Relaxed structures: amorphous Ta0.8Ba0.2O2.2 on GaN

The learned potential PET-MAD made the insulator by melting and quenching. DFT then relaxed each cell, the stacks only partly.

A periodic stack with two interfaces, and hydrogen caps where the channel is cut (Ba6Ga120H18N120O75Ta24), relaxed in r2SCAN:
363
Lattice="9.5674 5.5237 0 -9.5674 5.5237 0 0 0 46.8041" pbc="T T T"
Ga -4.79 2.808 0.002
Ga -1.566 2.779 0.013
Ga 1.596 2.762 0.037
Ga 4.762 2.813 0.024
Ga 0.005 5.541 0.041
Ga 3.209 5.561 -0.004
Ga 1.599 8.284 0.027
N -3.189 1.859 0.577
N -7.953 4.619 0.586
N -1.595 4.625 0.63
N 1.613 4.619 0.609
N 7.979 4.624 0.612
N -3.192 7.392 0.578
N 0.012 1.855 0.692
N 3.194 1.861 0.665
N -4.788 4.626 0.668
N 4.776 4.635 0.68
N 0.005 7.384 0.679
N 3.201 7.39 0.655
Ga -3.191 1.843 2.567
Ga 0.002 1.842 2.611
Ga 3.19 1.842 2.6
Ga -7.968 4.607 2.569
Ga -4.787 4.607 2.598
Ga -1.597 4.606 2.588
Ga 1.601 4.605 2.584
Ga 4.782 4.608 2.604
Ga 7.973 4.607 2.577
Ga -3.19 7.368 2.568
Ga 0.001 7.37 2.608
Ga 3.192 7.368 2.597
N 0 0 3.237
N -4.784 2.762 3.237
N -1.595 2.762 3.237
N 1.595 2.762 3.237
N 4.784 2.762 3.237
N -6.378 5.524 3.237
N -3.189 5.524 3.237
N 0 5.524 3.237
N 3.189 5.524 3.237
N 6.378 5.524 3.237
N -1.595 8.286 3.237
N 1.595 8.286 3.237
Ga 0 0 5.194
Ga -4.784 2.762 5.194
Ga -1.595 2.762 5.194
Ga 1.595 2.762 5.194
Ga 4.784 2.762 5.194
Ga -6.378 5.524 5.194
Ga -3.189 5.524 5.194
Ga 0 5.524 5.194
Ga 3.189 5.524 5.194
Ga 6.378 5.524 5.194
Ga -1.595 8.286 5.194
Ga 1.595 8.286 5.194
N -3.189 1.841 5.835
N 0 1.841 5.835
N 3.189 1.841 5.835
N -7.973 4.603 5.835
N -4.784 4.603 5.835
N -1.595 4.603 5.835
N 1.595 4.603 5.835
N 4.784 4.603 5.835
N 7.973 4.603 5.835
N -3.189 7.365 5.835
N 0 7.365 5.835
N 3.189 7.365 5.835
Ga -3.189 1.841 7.791
Ga 0 1.841 7.791
Ga 3.189 1.841 7.791
Ga -7.973 4.603 7.791
Ga -4.784 4.603 7.791
Ga -1.595 4.603 7.791
Ga 1.595 4.603 7.791
Ga 4.784 4.603 7.791
Ga 7.973 4.603 7.791
Ga -3.189 7.365 7.791
Ga 0 7.365 7.791
Ga 3.189 7.365 7.791
N 0 0 8.432
N -4.784 2.762 8.432
N -1.595 2.762 8.432
N 1.595 2.762 8.432
N 4.784 2.762 8.432
N -6.378 5.524 8.432
N -3.189 5.524 8.432
N 0 5.524 8.432
N 3.189 5.524 8.432
N 6.378 5.524 8.432
N -1.595 8.286 8.432
N 1.595 8.286 8.432
Ga 0 0 10.389
Ga -4.784 2.762 10.389
Ga -1.595 2.762 10.389
Ga 1.595 2.762 10.389
Ga 4.784 2.762 10.389
Ga -6.378 5.524 10.389
Ga -3.189 5.524 10.389
Ga 0 5.524 10.389
Ga 3.189 5.524 10.389
Ga 6.378 5.524 10.389
Ga -1.595 8.286 10.389
Ga 1.595 8.286 10.389
N -3.189 1.841 11.029
N 0 1.841 11.029
N 3.189 1.841 11.029
N -7.973 4.603 11.029
N -4.784 4.603 11.029
N -1.595 4.603 11.029
N 1.595 4.603 11.029
N 4.784 4.603 11.029
N 7.973 4.603 11.029
N -3.189 7.365 11.029
N 0 7.365 11.029
N 3.189 7.365 11.029
H -3.189 1.841 12.049
H 0 1.841 12.049
H 3.189 1.841 12.049
H -7.973 4.603 12.049
H -1.595 4.603 12.049
H 4.784 4.603 12.049
H -3.189 7.365 12.049
H 0 7.365 12.049
H 3.189 7.365 12.049
H -3.189 1.841 16.009
H 0 1.841 16.009
H 3.189 1.841 16.009
H -7.973 4.603 16.009
H -1.595 4.603 16.009
H 4.784 4.603 16.009
H -3.189 7.365 16.009
H 0 7.365 16.009
H 3.189 7.365 16.009
N -3.189 1.841 17.029
N 0 1.841 17.029
N 3.189 1.841 17.029
N -7.973 4.603 17.029
N -4.784 4.603 17.029
N -1.595 4.603 17.029
N 1.595 4.603 17.029
N 4.784 4.603 17.029
N 7.973 4.603 17.029
N -3.189 7.365 17.029
N 0 7.365 17.029
N 3.189 7.365 17.029
Ga 0 0 17.669
Ga -4.784 2.762 17.669
Ga -1.595 2.762 17.669
Ga 1.595 2.762 17.669
Ga 4.784 2.762 17.669
Ga -6.378 5.524 17.669
Ga -3.189 5.524 17.669
Ga 0 5.524 17.669
Ga 3.189 5.524 17.669
Ga 6.378 5.524 17.669
Ga -1.595 8.286 17.669
Ga 1.595 8.286 17.669
N 0 0 19.626
N -4.784 2.762 19.626
N -1.595 2.762 19.626
N 1.595 2.762 19.626
N 4.784 2.762 19.626
N -6.378 5.524 19.626
N -3.189 5.524 19.626
N 0 5.524 19.626
N 3.189 5.524 19.626
N 6.378 5.524 19.626
N -1.595 8.286 19.626
N 1.595 8.286 19.626
Ga -3.189 1.841 20.266
Ga 0 1.841 20.266
Ga 3.189 1.841 20.266
Ga -7.973 4.603 20.266
Ga -4.784 4.603 20.266
Ga -1.595 4.603 20.266
Ga 1.595 4.603 20.266
Ga 4.784 4.603 20.266
Ga 7.973 4.603 20.266
Ga -3.189 7.365 20.266
Ga 0 7.365 20.266
Ga 3.189 7.365 20.266
N -3.189 1.841 22.223
N 0 1.841 22.223
N 3.189 1.841 22.223
N -7.973 4.603 22.223
N -4.784 4.603 22.223
N -1.595 4.603 22.223
N 1.595 4.603 22.223
N 4.784 4.603 22.223
N 7.973 4.603 22.223
N -3.189 7.365 22.223
N 0 7.365 22.223
N 3.189 7.365 22.223
Ga 0 0 22.863
Ga -4.784 2.762 22.863
Ga -1.595 2.762 22.863
Ga 1.595 2.762 22.863
Ga 4.784 2.762 22.863
Ga -6.378 5.524 22.863
Ga -3.189 5.524 22.863
Ga 0 5.524 22.863
Ga 3.189 5.524 22.863
Ga 6.378 5.524 22.863
Ga -1.595 8.286 22.863
Ga 1.595 8.286 22.863
N 0 0 24.82
N -4.784 2.762 24.82
N -1.595 2.762 24.82
N 1.595 2.762 24.82
N 4.784 2.762 24.82
N -6.378 5.524 24.82
N -3.189 5.524 24.82
N 0 5.524 24.82
N 3.189 5.524 24.82
N 6.378 5.524 24.82
N -1.595 8.286 24.82
N 1.595 8.286 24.82
Ga 3.18 1.838 25.443
Ga 4.776 4.611 25.438
Ga -3.195 7.364 25.354
Ga -3.19 1.844 25.458
Ga -0.008 1.844 25.477
Ga -7.969 4.6 25.479
Ga -4.758 4.615 25.52
Ga -1.581 4.609 25.533
Ga 1.585 4.607 25.503
Ga 0.007 7.346 25.501
Ga 3.188 7.361 25.481
Ga -1.592 10.1 25.468
N -3.26 7.385 27.209
N 3.161 1.824 27.38
N -7.952 4.596 27.447
N 1.592 4.577 27.439
N 4.767 4.616 27.374
N 6.356 7.335 27.391
N -1.588 10.002 27.437
N -0.047 1.817 27.453
N -1.562 4.597 27.517
N 0.026 7.304 27.462
N 3.184 7.359 27.456
N -4.687 4.637 27.553
Ga -4.782 8.277 27.87
Ga 1.557 2.735 28.045
Ga 6.394 5.463 27.96
Ga -1.654 8.077 28.027
Ga -0.048 11.011 28.027
Ga -1.648 2.744 28.097
Ga -6.328 5.543 28.055
Ga 3.174 5.505 28.072
Ga -3.03 5.713 28.139
Ga 1.579 8.251 28.065
Ga 4.783 8.278 28.081
Ga 0.039 5.494 28.366
O -2.153 6.889 29.457
O -4.747 8.258 29.738
O 6.568 5.44 29.797
O -1.986 2.539 29.922
O 1.783 2.592 29.9
O 3.271 5.254 29.932
O -6.445 5.486 29.933
O 4.762 7.978 29.938
O 0.006 10.898 29.89
O 1.583 8.409 29.967
O 0.338 5.316 30.122
Ta 3.307 3.464 30.556
Ta -7.991 4.665 30.59
Ta 6.146 7.034 30.741
Ba -2.592 8.721 31.471
Ba -0.866 3.998 31.888
O 5.188 5.678 31.989
Ba 1.965 6.564 32.076
O 3.618 3.145 32.285
O -8.015 4.711 32.391
O -2.886 2.1 32.469
O -0.528 6.812 33.138
O 1.26 4.277 33.416
Ba -5.706 6.248 33.369
O -3.182 7.183 33.375
O 7.387 5.095 33.626
Ta 5.899 6.153 33.687
O 3.955 7.145 33.972
O -4.404 4.292 34.127
O -0.467 2.316 34.346
Ta -1.806 6.587 34.431
O -1.744 4.674 34.621
O 2.086 1.67 34.914
Ba 0.238 10.622 34.907
Ta 1.279 3.303 34.965
O -3.295 2.037 35.146
Ta -5.37 3.128 35.078
O 5.075 4.897 35.056
O 2.612 9.525 35.063
Ta -1.684 2.969 35.608
O -0.957 7.726 35.801
O -3.475 6.437 35.873
O 2.587 4.286 35.988
O 0.033 3.631 36.496
Ta 4.299 4.518 36.672
O -1.332 1.268 36.757
O -5.081 2.995 37.127
O -2.268 3.893 37.363
O 4.321 2.731 37.46
O 6.117 4.744 37.541
Ta -3.894 6.906 37.542
O 1.564 8.179 37.539
O -0.684 9.823 37.589
Ta -0.42 7.844 37.671
O -0.062 5.95 37.809
O 3.673 5.925 37.808
Ta 7.586 5.654 38.101
O -2.333 7.57 38.216
Ta 3.106 7.598 38.407
Ta -0.572 4.235 38.545
O -4.385 5.413 38.535
Ta -3.723 3.445 38.717
O 6.497 7.204 38.766
O 0.412 2.785 38.991
O -5.327 3.095 39.621
O -0.306 8.028 39.664
O -2.269 4.027 39.886
O 7.919 5.206 40.032
O 2.226 7.103 40
Ba 2.15 1.343 40.216
O -0.171 5.084 40.285
O 1.605 9.916 40.534
Ta 1.011 8.277 40.918
Ta -1.383 4.63 41.685
Ta 7.895 4.744 41.827
O -0.453 8.897 42.306
O 6.198 4.347 42.43
O -3.23 4.382 42.407
O -0.447 3.333 42.527
O -1.136 0.75 42.644
O -1.096 6.252 42.62
O 1.637 1.491 42.749
O -5.151 6.397 42.727
O 1.538 7.279 42.652
O -6.013 3.646 42.8
O 3.567 3.55 42.776
O 4.346 6.406 42.786
Ta -4.59 4.794 43.643
Ta 3.187 1.957 43.775
Ta 4.765 4.784 43.765
Ta 3.215 7.595 43.751
Ta -0.037 1.807 43.931
Ta -0.093 7.226 43.956
O -6.108 5.83 44.95
O 3.39 5.806 44.95
O 0.06 0.264 44.979
O 1.601 2.566 44.976
O -1.243 2.711 45.019
O -5.052 3.033 44.956
O 4.424 3.076 45.009
O -3.4 5.335 44.981
O 6.114 5.263 44.98
O 0.077 5.743 45.01
O 1.603 8.03 44.97
O -1.279 8.223 44.965
Ga 0.009 0.029 46.796
Ga -3.201 5.527 46.785
Ga 6.368 5.518 46.778
Ga -6.348 5.562 46.778
Ga -1.574 8.307 46.796

A periodic stack with two interfaces, and hydrogen caps where the channel is cut (Ba6Ga120H18N120O75Ta24), relaxed in r2SCAN:
363
Lattice="9.5674 5.5237 0 -9.5674 5.5237 0 0 0 48.3267" pbc="T T T"
Ga 1.62 2.782 -0.004
Ga -3.188 5.539 0.045
Ga 6.35 5.499 0.038
Ga 3.153 5.55 0.008
Ga -6.4 5.55 0.056
Ga -4.781 8.273 0.098
Ga -0.003 11.023 0.079
N 0.008 1.848 0.599
N -1.598 4.559 0.603
N 1.559 4.613 0.64
N 4.743 4.605 0.636
N -0.029 7.379 0.633
N 3.211 7.407 0.62
N 6.334 7.356 0.617
N 1.593 10.117 0.645
N 3.186 1.861 0.704
N -4.793 4.645 0.658
N -3.181 7.372 0.679
N -1.612 10.113 0.673
Ga 0.001 1.849 2.577
Ga 3.187 1.844 2.623
Ga -4.785 4.606 2.596
Ga -1.59 4.594 2.575
Ga 1.588 4.604 2.586
Ga 4.775 4.607 2.597
Ga -3.184 7.366 2.612
Ga -0.006 7.37 2.58
Ga 3.197 7.376 2.572
Ga 6.368 7.368 2.576
Ga -1.599 10.118 2.607
Ga 1.596 10.121 2.599
N 0 0 3.237
N -4.784 2.762 3.237
N -1.595 2.762 3.237
N 1.595 2.762 3.237
N 4.784 2.762 3.237
N -6.378 5.524 3.237
N -3.189 5.524 3.237
N 0 5.524 3.237
N 3.189 5.524 3.237
N 6.378 5.524 3.237
N -1.595 8.286 3.237
N 1.595 8.286 3.237
Ga 0 0 5.194
Ga -4.784 2.762 5.194
Ga -1.595 2.762 5.194
Ga 1.595 2.762 5.194
Ga 4.784 2.762 5.194
Ga -6.378 5.524 5.194
Ga -3.189 5.524 5.194
Ga 0 5.524 5.194
Ga 3.189 5.524 5.194
Ga 6.378 5.524 5.194
Ga -1.595 8.286 5.194
Ga 1.595 8.286 5.194
N -3.189 1.841 5.835
N 0 1.841 5.835
N 3.189 1.841 5.835
N -7.973 4.603 5.835
N -4.784 4.603 5.835
N -1.595 4.603 5.835
N 1.595 4.603 5.835
N 4.784 4.603 5.835
N 7.973 4.603 5.835
N -3.189 7.365 5.835
N 0 7.365 5.835
N 3.189 7.365 5.835
Ga -3.189 1.841 7.791
Ga 0 1.841 7.791
Ga 3.189 1.841 7.791
Ga -7.973 4.603 7.791
Ga -4.784 4.603 7.791
Ga -1.595 4.603 7.791
Ga 1.595 4.603 7.791
Ga 4.784 4.603 7.791
Ga 7.973 4.603 7.791
Ga -3.189 7.365 7.791
Ga 0 7.365 7.791
Ga 3.189 7.365 7.791
N 0 0 8.432
N -4.784 2.762 8.432
N -1.595 2.762 8.432
N 1.595 2.762 8.432
N 4.784 2.762 8.432
N -6.378 5.524 8.432
N -3.189 5.524 8.432
N 0 5.524 8.432
N 3.189 5.524 8.432
N 6.378 5.524 8.432
N -1.595 8.286 8.432
N 1.595 8.286 8.432
Ga 0 0 10.389
Ga -4.784 2.762 10.389
Ga -1.595 2.762 10.389
Ga 1.595 2.762 10.389
Ga 4.784 2.762 10.389
Ga -6.378 5.524 10.389
Ga -3.189 5.524 10.389
Ga 0 5.524 10.389
Ga 3.189 5.524 10.389
Ga 6.378 5.524 10.389
Ga -1.595 8.286 10.389
Ga 1.595 8.286 10.389
N -3.189 1.841 11.029
N 0 1.841 11.029
N 3.189 1.841 11.029
N -7.973 4.603 11.029
N -4.784 4.603 11.029
N -1.595 4.603 11.029
N 1.595 4.603 11.029
N 4.784 4.603 11.029
N 7.973 4.603 11.029
N -3.189 7.365 11.029
N 0 7.365 11.029
N 3.189 7.365 11.029
H -3.189 1.841 12.049
H 0 1.841 12.049
H 3.189 1.841 12.049
H -7.973 4.603 12.049
H -1.595 4.603 12.049
H 4.784 4.603 12.049
H -3.189 7.365 12.049
H 0 7.365 12.049
H 3.189 7.365 12.049
H -3.189 1.841 16.009
H 0 1.841 16.009
H 3.189 1.841 16.009
H -7.973 4.603 16.009
H -1.595 4.603 16.009
H 4.784 4.603 16.009
H -3.189 7.365 16.009
H 0 7.365 16.009
H 3.189 7.365 16.009
N -3.189 1.841 17.029
N 0 1.841 17.029
N 3.189 1.841 17.029
N -7.973 4.603 17.029
N -4.784 4.603 17.029
N -1.595 4.603 17.029
N 1.595 4.603 17.029
N 4.784 4.603 17.029
N 7.973 4.603 17.029
N -3.189 7.365 17.029
N 0 7.365 17.029
N 3.189 7.365 17.029
Ga 0 0 17.669
Ga -4.784 2.762 17.669
Ga -1.595 2.762 17.669
Ga 1.595 2.762 17.669
Ga 4.784 2.762 17.669
Ga -6.378 5.524 17.669
Ga -3.189 5.524 17.669
Ga 0 5.524 17.669
Ga 3.189 5.524 17.669
Ga 6.378 5.524 17.669
Ga -1.595 8.286 17.669
Ga 1.595 8.286 17.669
N 0 0 19.626
N -4.784 2.762 19.626
N -1.595 2.762 19.626
N 1.595 2.762 19.626
N 4.784 2.762 19.626
N -6.378 5.524 19.626
N -3.189 5.524 19.626
N 0 5.524 19.626
N 3.189 5.524 19.626
N 6.378 5.524 19.626
N -1.595 8.286 19.626
N 1.595 8.286 19.626
Ga -3.189 1.841 20.266
Ga 0 1.841 20.266
Ga 3.189 1.841 20.266
Ga -7.973 4.603 20.266
Ga -4.784 4.603 20.266
Ga -1.595 4.603 20.266
Ga 1.595 4.603 20.266
Ga 4.784 4.603 20.266
Ga 7.973 4.603 20.266
Ga -3.189 7.365 20.266
Ga 0 7.365 20.266
Ga 3.189 7.365 20.266
N -3.189 1.841 22.223
N 0 1.841 22.223
N 3.189 1.841 22.223
N -7.973 4.603 22.223
N -4.784 4.603 22.223
N -1.595 4.603 22.223
N 1.595 4.603 22.223
N 4.784 4.603 22.223
N 7.973 4.603 22.223
N -3.189 7.365 22.223
N 0 7.365 22.223
N 3.189 7.365 22.223
Ga 0 0 22.863
Ga -4.784 2.762 22.863
Ga -1.595 2.762 22.863
Ga 1.595 2.762 22.863
Ga 4.784 2.762 22.863
Ga -6.378 5.524 22.863
Ga -3.189 5.524 22.863
Ga 0 5.524 22.863
Ga 3.189 5.524 22.863
Ga 6.378 5.524 22.863
Ga -1.595 8.286 22.863
Ga 1.595 8.286 22.863
N 0 0 24.82
N -4.784 2.762 24.82
N -1.595 2.762 24.82
N 1.595 2.762 24.82
N 4.784 2.762 24.82
N -6.378 5.524 24.82
N -3.189 5.524 24.82
N 0 5.524 24.82
N 3.189 5.524 24.82
N 6.378 5.524 24.82
N -1.595 8.286 24.82
N 1.595 8.286 24.82
Ga 0.01 1.837 25.44
Ga -1.597 4.624 25.444
Ga 6.372 7.36 25.437
Ga 3.187 1.848 25.463
Ga -4.777 4.595 25.471
Ga 1.589 4.61 25.48
Ga 4.787 4.601 25.486
Ga -3.193 7.373 25.479
Ga 0.003 7.36 25.478
Ga 3.2 7.36 25.499
Ga -1.592 10.119 25.471
Ga 1.599 10.123 25.457
N 0.01 1.833 27.383
N 3.17 1.859 27.411
N -7.945 4.59 27.397
N -4.769 4.576 27.425
N 1.579 4.617 27.425
N -1.612 4.654 27.375
N 0.03 7.348 27.425
N 6.397 7.345 27.361
N -3.206 7.394 27.418
N -1.567 10.097 27.43
N 4.816 4.606 27.454
N 3.242 7.34 27.483
Ga -1.589 2.798 27.86
Ga -9.555 5.52 28.019
Ga -6.347 5.537 27.98
Ga 6.426 5.515 28.03
Ga 1.622 8.253 28.046
Ga -4.721 2.747 28.115
Ga 1.569 2.774 28.054
Ga 4.771 2.766 28.097
Ga -3.202 5.55 28.065
Ga -0.017 5.524 28.103
Ga 3.197 5.49 28.109
Ga -1.577 8.254 28.09
O -1.552 2.885 29.696
O -9.306 5.468 29.849
O -4.226 2.605 29.916
O 4.397 2.657 29.918
O 1.393 2.959 29.912
O 3.168 5.09 29.898
O -0.299 5.371 29.944
O -6.34 5.521 29.867
O 6.745 5.719 29.885
O -3.399 5.773 29.866
O -1.471 7.977 29.875
O 1.745 8.388 29.889
Ta -7.87 4.579 30.613
Ta -2.804 1.775 30.789
Ta 2.976 3.599 31.034
Ta -0.295 3.663 31.151
Ta -4.721 6.371 31.198
Ta -1.491 6.656 31.225
O -1.061 2.081 31.902
O -1.496 4.769 32.041
O -6.208 7.425 32.009
O -3.195 7.084 32.089
O 1.297 3.823 32.225
O -5.013 4.883 32.154
O -8.062 4.659 32.387
O -0.277 7.231 32.394
O 3.851 4.579 32.494
O 5.915 7.009 32.516
Ta 4.909 5.735 33.514
Ba 1.406 1.265 33.69
Ba -4.442 3.889 34.336
Ba 1.09 6.454 34.437
O 3.861 6.804 34.559
O 5.907 4.884 34.739
O -1.939 3.954 35.381
O -6.473 5.07 35.396
O 0.983 8.579 35.762
O 0.67 0.591 36.074
Ta 1.806 9.968 36.548
O 2.1 4.733 36.595
O -1.713 1.53 37.082
O -3.988 3.171 37.137
Ta -2.023 3.504 37.093
Ba 5.441 5.726 37.052
O -0.136 3.336 37.734
Ta 0.147 1.257 37.802
O 2.964 9.046 37.885
O -2.024 5.251 37.972
Ta 1.795 4.057 38.222
O 1.868 2.136 38.28
O -8.646 5.061 38.253
Ta -4.986 3.281 38.818
O 3.552 4.493 39.047
O 0.794 5.255 39.346
O -0.803 7.748 39.308
Ta -0.998 5.968 39.417
O -0.809 0.888 39.506
O -2.894 2.8 39.455
O 4.189 7.05 39.481
O -4.866 4.771 39.805
O 6.309 5.307 39.816
Ba 0.982 9.278 40.378
Ta -2.298 1.449 40.512
Ta 4.53 5.272 40.51
O -1.875 5.678 40.962
O 4.458 3.669 41.549
O 5.647 6.738 41.749
O 3.253 8.761 41.666
O -1.116 2.126 41.842
O 1.577 3.361 41.831
O -8.414 5.883 41.848
Ba -4.137 6.199 41.87
O 3.331 5.836 42.046
Ta 0.632 1.847 42.625
Ta 4.126 7.664 42.738
Ta 2.967 4.015 42.972
O -4.214 3.308 43.64
O 2.445 2.137 43.803
O 1.946 4.957 44.149
O 7.238 4.95 44.248
O 2.999 7.426 44.225
O -2.732 7.69 44.164
O -0.22 1.395 44.283
O 4.486 3.651 44.308
O -2.247 5.019 44.292
O 0.036 6.978 44.28
O -5.01 5.91 44.518
Ta -3.963 4.504 45.149
Ta 6.228 3.638 45.187
Ta -1.494 6.513 45.214
Ta 1.716 6.609 45.391
Ta 8.136 6.198 45.533
Ta -6.233 7.376 45.552
O -1.913 8.177 46.425
O -1.817 2.245 46.473
O 2.031 2.754 46.512
O -4.63 3.352 46.477
O 6.478 5.201 46.532
O -2.98 5.598 46.538
O -0.08 5.781 46.464
O 1.528 8.108 46.5
O -4.704 8.174 46.538
O 2.863 5.682 46.55
O -6.48 5.843 46.569
O -0.213 10.875 46.57
Ga -1.628 2.713 48.282
Ga -4.785 2.829 48.255
Ga -0.022 5.535 48.31
Ga -1.617 8.294 48.297
Ga 1.586 8.283 48.309
